Relaxed structures: Fm-3m RbF(100) on C2221 BaNb2O6(001)

6 cells of RbF(100) on 2 of BaNb2O6(001), with [011] along [100]; the film is strained by +3.2% and −2.0% in the plane and +0.0% along its normal. The learned potential PET-MAD placed the film on the substrate, for up to three pairs of terminations. DFT then relaxed up to 6 Å on each side of the interface, with the rest of the substrate held and the rest of the film rigid, and the same atoms of each slab alone.

The interface (16 Ba, 42 F, 32 Nb, 96 O and 42 Rb atoms), relaxed in r2SCAN+rVV10:
228
Lattice="4.1449 6.5462 0 -10.3389 6.5462 0 0 0 51.84" pbc="T T F"
O -3.538 4.302 6.73
O -6.635 10.848 6.73
O -8.517 7.919 6.752
O -1.275 7.919 6.752
Ba -0.614 0.413 7.138
Ba -3.711 6.959 7.138
Ba -6.068 3.888 7.216
Ba 1.174 3.887 7.216
O -1.166 2.786 8.101
O -1.509 5.539 8.086
O -6.118 6.441 8.116
O 1.124 6.441 8.116
O -4.263 9.332 8.101
O -4.606 12.085 8.086
Nb -2.677 4.016 8.335
Nb -5.774 10.562 8.335
Nb -7.843 7.353 8.376
Nb -0.602 7.353 8.376
O -3.964 2.516 8.825
O -7.061 9.062 8.825
O 0.773 1.318 9.285
O -3.974 5.26 9.26
O 3.268 5.26 9.26
O -2.324 7.864 9.285
O -6.461 4.098 9.723
O 0.781 4.098 9.723
Nb -0.408 2.674 10.111
Nb -5.605 5.949 10.125
Nb 1.637 5.948 10.125
Nb -3.505 9.22 10.111
O -1.946 3.766 10.404
O -7.35 6.685 10.409
O -0.108 6.685 10.409
O -5.043 10.312 10.404
O -1.652 1.05 10.473
O -4.749 7.596 10.473
Ba -3.845 2.435 11.872
O 0.373 2.401 11.875
O -5.107 5.182 11.869
O 2.134 5.182 11.869
Ba -9.591 6.073 11.872
Ba -2.349 6.072 11.872
O -2.724 8.947 11.875
Ba -6.942 8.981 11.872
O -1.648 1.053 13.247
O -4.745 7.599 13.247
O -1.924 3.805 13.325
O -7.337 6.639 13.328
O -0.095 6.639 13.328
O -5.021 10.351 13.325
Nb -0.508 2.466 13.652
Nb -5.643 5.69 13.696
Nb 1.598 5.69 13.696
Nb -3.605 9.013 13.652
O 0.838 4.049 14.097
O -2.259 10.595 14.097
O 0.803 1.269 14.445
O -3.876 5.315 14.445
O 3.365 5.315 14.445
O -2.294 7.815 14.445
O -7.037 9.036 14.792
O 0.205 9.036 14.792
Nb -2.782 3.878 15.193
Nb -7.892 7.141 15.237
Nb -0.65 7.141 15.237
Nb -5.879 10.425 15.193
O -1.2 2.753 15.562
O -8.683 5.507 15.642
O -1.441 5.507 15.642
O -6.077 6.434 15.564
O 1.165 6.434 15.564
O -4.297 9.3 15.562
Ba -0.748 0.474 17.017
Ba -6.494 4.112 17.017
O -3.47 4.146 17.02
Ba 0.748 4.112 17.017
Ba -3.845 7.02 17.017
O -8.329 7.91 17.015
O -1.087 7.91 17.015
O -6.567 10.692 17.02
O -1.449 5.493 18.392
O -4.546 12.04 18.392
O -1.173 2.741 18.471
O -6.099 6.453 18.473
O 1.143 6.453 18.473
O -4.27 9.287 18.471
Nb -2.589 4.08 18.797
Nb -7.793 7.402 18.842
Nb -0.551 7.402 18.842
Nb -5.686 10.626 18.797
O -3.935 2.497 19.243
O -7.032 9.043 19.243
O 0.779 1.231 19.59
O -3.9 5.278 19.59
O 3.342 5.278 19.59
O -2.318 7.777 19.59
O -6.399 4.057 19.938
O 0.843 4.057 19.938
Nb -0.315 2.668 20.338
Nb -3.412 9.214 20.338
Nb -5.544 5.951 20.383
Nb 1.698 5.951 20.383
O -1.897 3.793 20.707
O -7.359 6.658 20.709
O -0.118 6.658 20.709
O -4.994 10.339 20.707
O -4.753 7.586 20.788
O 2.489 7.586 20.788
O -5.107 5.172 22.131
Ba -9.587 6.096 22.117
Ba -2.355 6.068 22.14
O -2.734 8.933 22.139
Ba 0.285 8.986 22.117
O 0.338 2.373 22.174
O 2.155 5.206 22.168
Ba -6.933 9.013 22.155
O -4.781 7.602 23.5
O -1.991 3.747 23.631
O -7.342 6.686 23.647
O -0.096 6.684 23.64
O 2.539 7.547 23.574
O -5.012 10.388 23.654
Nb -0.467 2.404 24.034
Nb -5.635 5.645 23.98
Nb 1.637 5.677 24.032
Nb -3.594 8.941 23.951
O 0.789 4.058 24.284
O -2.266 10.573 24.292
O -3.865 5.291 24.625
O -2.239 7.798 24.608
O -9.479 7.84 24.832
O -7.023 11.755 24.839
O -6.986 9.039 25.267
O -3.976 2.533 25.428
Nb -2.704 3.942 25.437
Nb -0.613 7.135 25.484
Nb -7.667 7.34 25.49
Nb -5.564 10.636 25.528
O -1.222 2.78 25.848
O -6.045 6.377 25.827
O 1.128 6.461 25.843
O -4.227 9.259 25.819
O -8.647 5.513 26.003
O -1.502 5.543 25.964
Rb 1.373 3.736 27.134
Rb -2.172 10.525 27.25
Rb -0.477 0.33 27.385
F -3.46 4.377 27.36
Rb -4.017 7.116 27.447
F -1.275 7.811 27.361
F -8.004 7.657 27.455
F -6.186 10.516 27.452
Rb -3.075 1.955 28.538
F -0.562 2.706 28.722
Rb -1.113 5.273 28.692
F 1.449 5.915 28.718
F -4.476 7.397 30.354
Rb -5.376 10.235 30.421
F -2.468 10.709 30.382
Rb -7.416 6.99 30.461
Rb -4.004 4.774 31.145
Rb -1.903 8.09 31.144
F -5.846 12.851 31.117
Rb 1.775 5.729 31.248
F 0.804 8.64 31.196
F -7.904 9.571 31.204
Rb -0.29 2.462 31.252
F -1.316 5.392 31.284
F -0.438 2.548 33.923
F -3.885 4.73 33.923
Rb -1.126 5.276 33.923
F 1.634 5.821 33.923
F -7.331 6.912 33.923
Rb -4.572 7.458 33.923
F -1.812 8.003 33.923
Rb 0.947 8.549 33.923
Rb -8.018 9.64 33.923
F -5.259 10.185 33.923
Rb -2.499 10.731 33.923
Rb -5.946 12.913 33.923
Rb -0.438 2.548 36.716
Rb -3.885 4.73 36.716
F -1.126 5.276 36.716
Rb 1.634 5.821 36.716
Rb -7.331 6.912 36.716
F -4.572 7.458 36.716
Rb -1.812 8.003 36.716
F 0.947 8.549 36.716
F -8.018 9.64 36.716
Rb -5.259 10.185 36.716
F -2.499 10.731 36.716
F -5.946 12.913 36.716
F -0.438 2.548 39.509
F -3.885 4.73 39.509
Rb -1.126 5.276 39.509
F 1.634 5.821 39.509
F -7.331 6.912 39.509
Rb -4.572 7.458 39.509
F -1.812 8.003 39.509
Rb 0.947 8.549 39.509
Rb -8.018 9.64 39.509
F -5.259 10.185 39.509
Rb -2.499 10.731 39.509
Rb -5.946 12.913 39.509
Rb -0.429 2.556 42.299
Rb -3.875 4.739 42.299
F -1.127 5.279 42.329
Rb 1.643 5.829 42.299
Rb -7.322 6.921 42.299
F -4.573 7.461 42.329
Rb -1.803 8.012 42.299
F 0.945 8.552 42.329
F -8.02 9.643 42.329
Rb -5.249 10.194 42.299
F -2.501 10.734 42.329
F -5.947 12.916 42.329
F -0.44 2.546 45.044
F -3.887 4.728 45.044
F 1.632 5.819 45.044
F -7.333 6.91 45.044
F -1.814 8.001 45.044
F -5.261 10.183 45.044
Rb -1.126 5.275 45.097
Rb -4.573 7.457 45.097
Rb 0.946 8.548 45.097
Rb -8.019 9.639 45.097
Rb -2.5 10.73 45.097
Rb -5.947 12.912 45.097

The strained slab of Fm-3m RbF(100) alone (42 F and 42 Rb atoms), relaxed in r2SCAN+rVV10:
84
Lattice="4.1449 6.5462 0 -10.3389 6.5462 0 0 0 30.24" pbc="T T F"
Rb -1.125 5.274 6.737
Rb -4.572 7.456 6.737
Rb 0.947 8.547 6.737
Rb -8.018 9.638 6.737
Rb -2.499 10.729 6.737
Rb -5.946 12.911 6.737
F -0.439 2.546 6.791
F -3.885 4.728 6.791
F 1.634 5.819 6.791
F -7.332 6.91 6.791
F -1.813 8.002 6.791
F -5.259 10.184 6.791
Rb -0.438 2.547 9.542
Rb -3.884 4.729 9.542
F -1.126 5.275 9.511
Rb 1.635 5.82 9.542
Rb -7.33 6.911 9.542
F -4.572 7.457 9.511
Rb -1.811 8.002 9.542
F 0.946 8.548 9.511
F -8.018 9.639 9.511
Rb -5.258 10.184 9.542
F -2.5 10.73 9.511
F -5.946 12.912 9.511
F -0.437 2.546 12.329
F -3.883 4.728 12.329
Rb -1.124 5.274 12.329
F 1.635 5.819 12.329
F -7.33 6.91 12.329
Rb -4.57 7.456 12.329
F -1.811 8.001 12.329
Rb 0.949 8.547 12.329
Rb -8.017 9.638 12.329
F -5.257 10.184 12.329
Rb -2.498 10.729 12.329
Rb -5.944 12.911 12.329
Rb -0.437 2.546 15.122
Rb -3.883 4.728 15.122
F -1.124 5.274 15.122
Rb 1.635 5.819 15.122
Rb -7.33 6.91 15.122
F -4.57 7.456 15.122
Rb -1.811 8.001 15.122
F 0.949 8.547 15.122
F -8.017 9.638 15.122
Rb -5.257 10.184 15.122
F -2.498 10.729 15.122
F -5.944 12.911 15.122
F -0.437 2.546 17.915
F -3.883 4.728 17.915
Rb -1.124 5.274 17.915
F 1.635 5.819 17.915
F -7.33 6.91 17.915
Rb -4.57 7.456 17.915
F -1.811 8.001 17.915
Rb 0.949 8.547 17.915
Rb -8.017 9.638 17.915
F -5.257 10.184 17.915
Rb -2.498 10.729 17.915
Rb -5.944 12.911 17.915
Rb -0.427 2.554 20.705
Rb -3.874 4.737 20.705
F -1.125 5.277 20.735
Rb 1.645 5.828 20.705
Rb -7.32 6.919 20.705
F -4.572 7.459 20.735
Rb -1.801 8.01 20.705
F 0.947 8.55 20.735
F -8.018 9.641 20.735
Rb -5.248 10.192 20.705
F -2.499 10.732 20.735
F -5.946 12.914 20.735
F -0.439 2.544 23.45
F -3.885 4.726 23.45
Rb -1.125 5.273 23.503
F 1.634 5.817 23.45
F -7.331 6.908 23.45
Rb -4.571 7.455 23.503
F -1.813 7.999 23.45
Rb 0.948 8.546 23.503
Rb -8.017 9.637 23.503
F -5.259 10.181 23.45
Rb -2.499 10.728 23.503
Rb -5.945 12.91 23.503

The interface (16 Ba, 42 F, 32 Nb, 96 O and 42 Rb atoms), relaxed in r2SCAN+rVV10:
228
Lattice="4.1449 6.5462 0 -10.3389 6.5462 0 0 0 53.76" pbc="T T F"
O -3.382 4.379 7.38
O -6.479 10.925 7.38
Ba -3.83 6.967 7.897
Ba 3.412 6.967 7.897
O -8.765 5.83 8.581
O -1.523 5.83 8.581
O -1.224 2.82 8.874
O -4.321 9.366 8.874
Nb -2.837 3.844 8.976
O -6.064 6.463 9.044
O 1.178 6.463 9.044
Nb -5.934 10.391 8.976
O -7.151 8.94 9.219
O 0.091 8.94 9.219
Nb -7.885 7.129 9.525
Nb -0.643 7.129 9.525
O 0.743 1.361 10.009
O -3.838 5.247 10.044
O -2.354 7.908 10.009
O -6.935 11.793 10.044
O -6.445 4.133 10.598
O 0.797 4.133 10.598
Nb -0.428 2.788 10.827
Nb -5.425 5.882 10.823
Nb 1.817 5.882 10.823
Nb -3.525 9.334 10.827
O -1.999 3.762 11.157
O -5.096 10.309 11.157
O -7.418 6.636 11.27
O -0.176 6.636 11.27
O -4.753 7.569 11.254
O 2.489 7.569 11.254
Ba -3.862 2.449 12.724
O 0.318 2.397 12.65
O -5.05 5.186 12.681
O 2.192 5.186 12.681
Ba -2.403 6.079 12.728
O -2.779 8.943 12.65
Ba -6.959 8.995 12.724
Ba -5.5 12.625 12.728
O -1.648 1.053 14.032
O -4.745 7.599 14.032
O -1.924 3.805 14.11
O -7.337 6.639 14.112
O -0.095 6.639 14.112
O -5.021 10.351 14.11
Nb -0.508 2.466 14.437
Nb -3.605 9.013 14.437
Nb -5.643 5.69 14.481
Nb 1.598 5.69 14.481
O 0.838 4.049 14.882
O -2.259 10.595 14.882
O 0.803 1.269 15.23
O -3.876 5.315 15.23
O 3.365 5.315 15.23
O -2.294 7.815 15.23
O -7.037 9.036 15.577
O 0.205 9.036 15.577
Nb -2.782 3.878 15.978
Nb -7.892 7.141 16.022
Nb -0.65 7.141 16.022
Nb -5.879 10.425 15.978
O -1.2 2.753 16.347
O -6.077 6.434 16.349
O 1.165 6.434 16.349
O -4.297 9.3 16.347
O -8.683 5.507 16.427
O -1.441 5.507 16.427
Ba -0.748 0.474 17.802
Ba -6.494 4.112 17.802
O -3.47 4.146 17.805
Ba 0.748 4.112 17.802
Ba -3.845 7.02 17.802
O -8.329 7.91 17.799
O -1.087 7.91 17.799
O -6.567 10.692 17.805
O -1.449 5.493 19.177
O -4.546 12.04 19.177
O -1.173 2.741 19.256
O -6.099 6.453 19.258
O 1.143 6.453 19.258
O -4.27 9.287 19.256
Nb -2.589 4.08 19.582
Nb -7.793 7.402 19.627
Nb -0.551 7.402 19.627
Nb -5.686 10.626 19.582
O -3.935 2.497 20.028
O -7.032 9.043 20.028
O 0.779 1.231 20.375
O -3.9 5.278 20.375
O 3.342 5.278 20.375
O -2.318 7.777 20.375
O -6.399 4.057 20.723
O 0.843 4.057 20.723
Nb -0.315 2.668 21.123
Nb -3.412 9.214 21.123
Nb -5.544 5.951 21.168
Nb 1.698 5.951 21.168
O -1.897 3.793 21.492
O -7.359 6.658 21.494
O -0.118 6.658 21.494
O -4.994 10.339 21.492
O -4.753 7.586 21.573
O 2.489 7.586 21.573
O 0.354 2.387 22.943
O -5.095 5.179 22.942
O 2.14 5.19 22.939
Ba -9.585 6.096 22.903
Ba -2.345 6.077 22.924
O -2.739 8.927 22.946
Ba -6.937 8.992 22.964
Ba 0.276 8.987 22.956
O -4.734 7.577 24.336
O 2.501 7.58 24.347
O -1.962 3.8 24.419
O -7.316 6.647 24.38
O -0.097 6.676 24.399
O -4.987 10.384 24.399
Nb -5.712 5.703 24.744
Nb 1.512 5.749 24.723
Nb -0.452 2.41 24.777
Nb -3.546 8.926 24.789
O 0.807 4.048 25.091
O -2.252 10.565 25.138
O -9.473 7.799 25.493
O -2.222 7.796 25.53
O -3.913 5.29 25.569
O 3.301 5.255 25.551
O -7 9.075 26.011
O -3.911 2.532 26.124
Nb -2.682 3.982 26.208
Nb -5.654 10.65 26.185
Nb -7.752 7.374 26.443
O -1.137 2.782 26.619
O -6.112 6.386 26.649
Nb -0.627 7.207 26.555
O -4.264 9.285 26.615
O 1.116 6.391 26.655
O -4.541 12.017 26.834
O -1.471 5.477 26.889
Ba 1.138 3.864 27.768
Rb 3.457 6.976 27.845
Ba -2.064 10.438 27.892
Rb -3.858 6.978 28.054
O -8.292 7.867 28.121
F -6.501 10.699 28.145
F -3.408 4.169 28.239
O -1.047 7.846 28.222
Rb -2.919 1.882 29.678
F -0.384 2.827 29.666
Rb -8.747 5.587 29.739
F 1.492 5.688 29.664
F -6.031 5.824 29.705
F -3.743 9.562 29.698
Rb -1.238 5.389 29.781
Rb -6.26 8.573 29.769
Rb 0.239 2.229 32.279
Rb 2.252 5.414 32.294
F -7.24 9.193 32.305
F -2.612 1.676 32.397
F -0.602 4.99 32.444
F -9.405 5.979 32.354
Rb -6.544 6.405 32.446
Rb -4.427 9.758 32.448
Rb -3.31 4.382 32.517
F -3.859 7.051 32.495
Rb -1.214 7.698 32.504
F -5.91 3.764 32.6
Rb -2.53 1.625 35.215
F 0.229 2.171 35.215
Rb -5.977 3.807 35.215
F -3.217 4.353 35.215
Rb -0.458 4.898 35.215
F 2.302 5.444 35.215
Rb -9.423 5.989 35.215
F -6.663 6.535 35.215
Rb -3.904 7.08 35.215
F -1.145 7.626 35.215
Rb -7.35 9.262 35.215
F -4.591 9.808 35.215
F -2.53 1.625 38.008
Rb 0.229 2.171 38.008
F -5.977 3.807 38.008
Rb -3.217 4.353 38.008
F -0.458 4.898 38.008
Rb 2.302 5.444 38.008
F -9.423 5.989 38.008
Rb -6.663 6.535 38.008
F -3.904 7.08 38.008
Rb -1.145 7.626 38.008
F -7.35 9.262 38.008
Rb -4.591 9.808 38.008
Rb -2.53 1.625 40.801
F 0.229 2.171 40.801
Rb -5.977 3.807 40.801
F -3.217 4.353 40.801
Rb -0.458 4.898 40.801
F 2.302 5.444 40.801
Rb -9.423 5.989 40.801
F -6.663 6.535 40.801
Rb -3.904 7.08 40.801
F -1.145 7.626 40.801
Rb -7.35 9.262 40.801
F -4.591 9.808 40.801
F -2.532 1.628 43.621
Rb 0.239 2.179 43.591
F -5.978 3.81 43.621
Rb -3.208 4.361 43.591
F -0.459 4.901 43.621
Rb 2.311 5.452 43.591
F -9.424 5.992 43.621
Rb -6.654 6.543 43.591
F -3.906 7.083 43.621
Rb -1.135 7.634 43.591
F -7.352 9.265 43.621
Rb -4.582 9.816 43.591
F 0.227 2.168 46.337
F -3.219 4.35 46.337
F 2.3 5.441 46.337
F -6.665 6.532 46.337
F -1.147 7.623 46.337
F -4.593 9.805 46.337
Rb -2.531 1.624 46.389
Rb -5.978 3.806 46.389
Rb -0.459 4.897 46.389
Rb -9.424 5.988 46.389
Rb -3.905 7.079 46.389
Rb -7.351 9.261 46.389

The interface (16 Ba, 42 F, 32 Nb, 96 O and 42 Rb atoms), relaxed in r2SCAN+rVV10:
228
Lattice="4.1449 6.5462 0 -10.3389 6.5462 0 0 0 53.76" pbc="T T F"
O -8.47 7.717 7.167
O -1.228 7.717 7.167
Ba -0.67 0.49 7.713
Ba -3.767 7.036 7.713
O -1.747 5.418 8.396
O -4.844 11.964 8.396
O -6.136 6.444 8.69
O 1.106 6.444 8.69
O -1.153 2.72 8.846
Nb -7.777 7.43 8.766
Nb -0.535 7.43 8.766
O -4.25 9.266 8.846
O -3.871 2.596 9.039
O -6.968 9.142 9.039
Nb -2.562 4.058 9.327
Nb -5.659 10.604 9.327
O -3.993 5.252 9.794
O 3.249 5.252 9.794
O -9.46 7.784 9.838
O -2.218 7.784 9.838
O -6.394 4.073 10.395
O 0.848 4.073 10.395
Nb -0.201 2.594 10.576
Nb -3.298 9.14 10.576
Nb -5.666 5.988 10.672
Nb 1.576 5.988 10.672
O -1.638 1.045 11.025
O -7.368 6.712 10.962
O -0.126 6.712 10.962
O -4.735 7.592 11.025
O -1.889 3.863 11.066
O -4.986 10.409 11.066
O 0.383 2.346 12.479
O -5.099 5.236 12.458
O 2.142 5.236 12.458
Ba -9.627 6.11 12.52
Ba -2.385 6.11 12.52
O -2.714 8.892 12.479
Ba -6.964 8.956 12.516
Ba 0.278 8.956 12.516
O -1.648 1.053 13.831
O -4.745 7.599 13.831
O -1.924 3.805 13.909
O -7.337 6.639 13.911
O -0.095 6.639 13.911
O -5.021 10.351 13.909
Nb -0.508 2.466 14.236
Nb -3.605 9.013 14.236
Nb -5.643 5.69 14.28
Nb 1.598 5.69 14.28
O 0.838 4.049 14.681
O -2.259 10.595 14.681
O 0.803 1.269 15.029
O -3.876 5.315 15.029
O 3.365 5.315 15.029
O -2.294 7.815 15.029
O -7.037 9.036 15.376
O 0.205 9.036 15.376
Nb -2.782 3.878 15.777
Nb -7.892 7.141 15.821
Nb -0.65 7.141 15.821
Nb -5.879 10.425 15.777
O -1.2 2.753 16.146
O -6.077 6.434 16.148
O 1.165 6.434 16.148
O -4.297 9.3 16.146
O -8.683 5.507 16.226
O -1.441 5.507 16.226
Ba -0.748 0.474 17.601
Ba -6.494 4.112 17.601
O -3.47 4.146 17.604
Ba 0.748 4.112 17.601
Ba -3.845 7.02 17.601
O -8.329 7.91 17.599
O -1.087 7.91 17.599
O -6.567 10.692 17.604
O -1.449 5.493 18.977
O -4.546 12.04 18.977
O -1.173 2.741 19.055
O -6.099 6.453 19.057
O 1.143 6.453 19.057
O -4.27 9.287 19.055
Nb -2.589 4.08 19.381
Nb -7.793 7.402 19.426
Nb -0.551 7.402 19.426
Nb -5.686 10.626 19.381
O -3.935 2.497 19.827
O -7.032 9.043 19.827
O 0.779 1.231 20.174
O -3.9 5.278 20.174
O 3.342 5.278 20.174
O -2.318 7.777 20.174
O -6.399 4.057 20.522
O 0.843 4.057 20.522
Nb -0.315 2.668 20.922
Nb -3.412 9.214 20.922
Nb -5.544 5.951 20.967
Nb 1.698 5.951 20.967
O -1.897 3.793 21.291
O -7.359 6.658 21.294
O -0.118 6.658 21.294
O -4.994 10.339 21.291
O -4.753 7.586 21.372
O 2.489 7.586 21.372
O -5.112 5.184 22.725
O 2.16 5.186 22.735
Ba -9.582 6.071 22.721
Ba -2.348 6.071 22.73
Ba -6.951 9.022 22.738
O 0.359 2.353 22.757
Ba -3.841 2.474 22.759
O -2.744 8.919 22.754
O -4.779 7.576 24.107
O -1.891 3.771 24.208
O -7.376 6.703 24.224
O -0.116 6.657 24.197
O 2.506 7.546 24.157
O -5.04 10.33 24.226
Nb -0.541 2.488 24.534
Nb -3.67 9.031 24.512
Nb -5.563 5.699 24.584
Nb 1.652 5.701 24.575
O 0.853 4.025 24.86
O -2.297 10.614 24.877
O -3.867 5.225 25.251
O -2.3 7.846 25.37
O -7.023 11.754 25.394
O 0.794 1.285 25.451
O 0.223 9.004 25.734
O -7.077 9.015 25.931
Nb -7.793 7.283 26.01
Nb -0.551 7.345 25.983
Nb -2.586 4.099 26.32
Nb -5.68 10.621 26.336
O 1.095 6.341 26.428
O -6.07 6.388 26.417
O -1.12 2.819 26.489
O -4.276 9.285 26.457
O -8.619 5.516 26.707
O -1.471 5.583 26.726
Ba 1.266 3.837 27.465
Ba -2.138 10.488 27.518
O -3.507 4.06 27.866
Rb 3.248 7.011 27.852
Rb -3.786 6.925 28.004
F -0.996 7.972 27.959
O -6.439 10.657 27.994
F -8.377 7.855 28.09
F -6.098 5.705 29.52
F 1.633 5.24 29.603
Rb -0.968 5.803 29.619
F -3.449 9.483 29.636
Rb -6.156 8.52 29.661
Rb -4.56 12.01 29.729
Rb -4.611 3.27 30.226
F -3.294 5.442 30.593
Rb 3 5.295 32.319
Rb -5.355 6.292 32.312
F -6.453 9.081 32.344
F -8.673 5.87 32.433
F -1.608 1.514 32.613
Rb -3.645 9.687 32.586
Rb 1.121 2.024 32.702
F 0.375 4.737 32.719
F -5.022 3.575 32.795
Rb -2.283 4.283 32.777
Rb -0.141 7.434 32.834
F -2.781 7.142 32.885
Rb -1.611 1.469 35.456
F 1.148 2.015 35.456
Rb -5.058 3.651 35.456
F -2.298 4.197 35.456
Rb 0.461 4.742 35.456
F 3.221 5.288 35.456
Rb -8.504 5.833 35.456
F -5.744 6.379 35.456
Rb -2.985 6.925 35.456
F -0.226 7.47 35.456
Rb -6.431 9.107 35.456
F -3.672 9.652 35.456
F -1.611 1.469 38.249
Rb 1.148 2.015 38.249
F -5.058 3.651 38.249
Rb -2.298 4.197 38.249
F 0.461 4.742 38.249
Rb 3.221 5.288 38.249
F -8.504 5.833 38.249
Rb -5.744 6.379 38.249
F -2.985 6.925 38.249
Rb -0.226 7.47 38.249
F -6.431 9.107 38.249
Rb -3.672 9.652 38.249
Rb -1.611 1.469 41.042
F 1.148 2.015 41.042
Rb -5.058 3.651 41.042
F -2.298 4.197 41.042
Rb 0.461 4.742 41.042
F 3.221 5.288 41.042
Rb -8.504 5.833 41.042
F -5.744 6.379 41.042
Rb -2.985 6.925 41.042
F -0.226 7.47 41.042
Rb -6.431 9.107 41.042
F -3.672 9.652 41.042
Rb 1.158 2.023 43.832
Rb -2.289 4.205 43.832
Rb 3.23 5.296 43.832
Rb -5.735 6.387 43.832
Rb -0.216 7.478 43.832
Rb -3.663 9.66 43.832
F -1.613 1.472 43.862
F -5.059 3.654 43.862
F 0.46 4.745 43.862
F -8.505 5.836 43.862
F -2.987 6.928 43.862
F -6.433 9.11 43.862
Rb -1.612 1.468 46.63
F 1.146 2.012 46.578
Rb -5.059 3.65 46.63
F -2.3 4.194 46.578
Rb 0.46 4.742 46.63
F 3.219 5.285 46.578
Rb -8.505 5.833 46.63
F -5.746 6.376 46.578
Rb -2.986 6.923 46.63
F -0.228 7.467 46.578
Rb -6.432 9.106 46.63
F -3.674 9.649 46.578
